Relaxed structures: Im-3m Fe(111) on Fm-3m Ir(111)

3 cells of Fe(111) on 7 of Ir(111), with [1-21] along [2-31]; the film is strained by +2.5% and +2.5% in the plane and −2.8% along its normal. The learned potential PET-MAD placed the film on the substrate, for up to three pairs of terminations. DFT then relaxed up to 6 Å on each side of the interface, with the rest of the substrate held and the rest of the film rigid, and the same atoms of each slab alone.

The interface (Fe42Ir42), relaxed in r2SCAN+rVV10:
84
Lattice="-1.355 7.0409 0 -5.4201 -4.694 0 0 0 38.4" pbc="T T F"
Ir -5.416 -1.566 7.531
Ir -2.706 -1.566 7.531
Ir -4.061 0.781 7.531
Ir -1.351 0.781 7.531
Ir -5.416 3.128 7.531
Ir -2.706 3.128 7.531
Ir -1.351 5.475 7.531
Ir -5.417 -3.131 9.695
Ir -4.062 -0.784 9.695
Ir -1.352 -0.784 9.695
Ir -5.417 1.563 9.695
Ir -2.707 1.563 9.695
Ir -4.062 3.91 9.695
Ir -1.352 3.91 9.695
Ir -4.065 -2.347 11.897
Ir -5.42 0 11.897
Ir -2.71 0 11.897
Ir 0 0 11.897
Ir -4.065 2.347 11.897
Ir -1.355 2.347 11.897
Ir -2.71 4.694 11.897
Ir -5.414 -1.569 14.119
Ir -2.713 -1.567 14.118
Ir -4.066 0.779 14.117
Ir -1.348 0.779 14.117
Ir -5.416 3.135 14.12
Ir -2.708 3.134 14.117
Ir -1.352 5.475 14.13
Ir -5.403 -3.133 16.337
Ir -4.073 -0.797 16.337
Ir -1.36 -0.794 16.325
Ir -5.424 1.575 16.325
Ir -2.708 1.563 16.3
Ir -4.074 3.926 16.338
Ir -1.341 3.909 16.326
Ir -5.401 0.008 18.538
Ir -2.79 0.032 18.495
Ir -0.017 0.01 18.538
Ir -1.344 2.259 18.494
Ir -3.995 2.398 18.493
Ir -2.709 4.671 18.536
Ir -4.062 -2.349 19.229
Fe -1.921 -0.912 20.49
Fe -5.243 2.115 20.489
Fe -0.957 3.48 20.491
Fe -4.336 -0.039 20.974
Fe -0.505 0.949 20.973
Fe -3.276 3.772 20.97
Fe -4.06 -2.351 21.836
Fe -2.704 1.561 21.83
Fe -1.351 5.473 21.924
Fe -2.255 -0.776 22.794
Fe -4.951 2.341 22.794
Fe -0.902 3.117 22.795
Fe -4.503 -0.006 23.511
Fe -0.445 0.785 23.512
Fe -3.16 3.905 23.51
Fe -4.057 -2.35 24.333
Fe -2.702 1.561 24.345
Fe -1.347 5.473 24.353
Fe -2.257 -0.785 25.174
Fe -4.957 2.349 25.174
Fe -0.894 3.12 25.174
Fe -4.511 -0.003 25.973
Fe -0.446 0.78 25.973
Fe -3.156 3.909 25.973
Fe -4.059 -2.349 26.774
Fe -2.704 1.562 26.774
Fe -1.349 5.474 26.774
Fe -2.253 -0.785 27.576
Fe -4.963 2.344 27.576
Fe -0.898 3.127 27.576
Fe -4.511 -0.003 28.377
Fe -0.446 0.78 28.377
Fe -3.156 3.909 28.377
Fe -4.059 -2.349 29.178
Fe -2.704 1.562 29.178
Fe -1.349 5.474 29.178
Fe -2.253 -0.785 29.979
Fe -4.963 2.344 29.979
Fe -0.898 3.127 29.979
Fe -4.511 -0.003 30.78
Fe -0.446 0.78 30.78
Fe -3.156 3.909 30.78

The strained slab of Im-3m Fe(111) alone (Fe42), relaxed in r2SCAN+rVV10:
42
Lattice="-1.355 7.0409 0 -5.4201 -4.694 0 0 0 24" pbc="T T F"
Fe -2.248 -0.77 6.855
Fe -4.938 2.336 6.855
Fe -0.904 3.115 6.856
Fe -4.512 -0.012 7.609
Fe -0.427 0.775 7.608
Fe -3.15 3.918 7.609
Fe -4.05 -2.351 8.24
Fe -2.695 1.56 8.227
Fe -1.34 5.472 8.24
Fe -2.244 -0.785 9.154
Fe -4.953 2.342 9.155
Fe -0.89 3.124 9.155
Fe -4.504 -0.004 9.978
Fe -0.437 0.778 9.978
Fe -3.148 3.909 9.978
Fe -4.052 -2.351 10.764
Fe -2.697 1.561 10.76
Fe -1.342 5.472 10.763
Fe -2.246 -0.786 11.587
Fe -4.955 2.344 11.587
Fe -0.89 3.125 11.587
Fe -4.506 -0.003 12.401
Fe -0.441 0.779 12.401
Fe -3.151 3.909 12.401
Fe -4.054 -2.35 13.202
Fe -2.699 1.562 13.202
Fe -1.344 5.473 13.202
Fe -2.248 -0.785 14.003
Fe -4.957 2.344 14.003
Fe -0.892 3.126 14.003
Fe -4.506 -0.003 14.804
Fe -0.441 0.779 14.804
Fe -3.151 3.909 14.804
Fe -4.054 -2.35 15.605
Fe -2.699 1.562 15.605
Fe -1.344 5.473 15.605
Fe -2.248 -0.785 16.407
Fe -4.957 2.344 16.407
Fe -0.892 3.126 16.407
Fe -4.506 -0.003 17.208
Fe -0.441 0.779 17.208
Fe -3.151 3.909 17.208
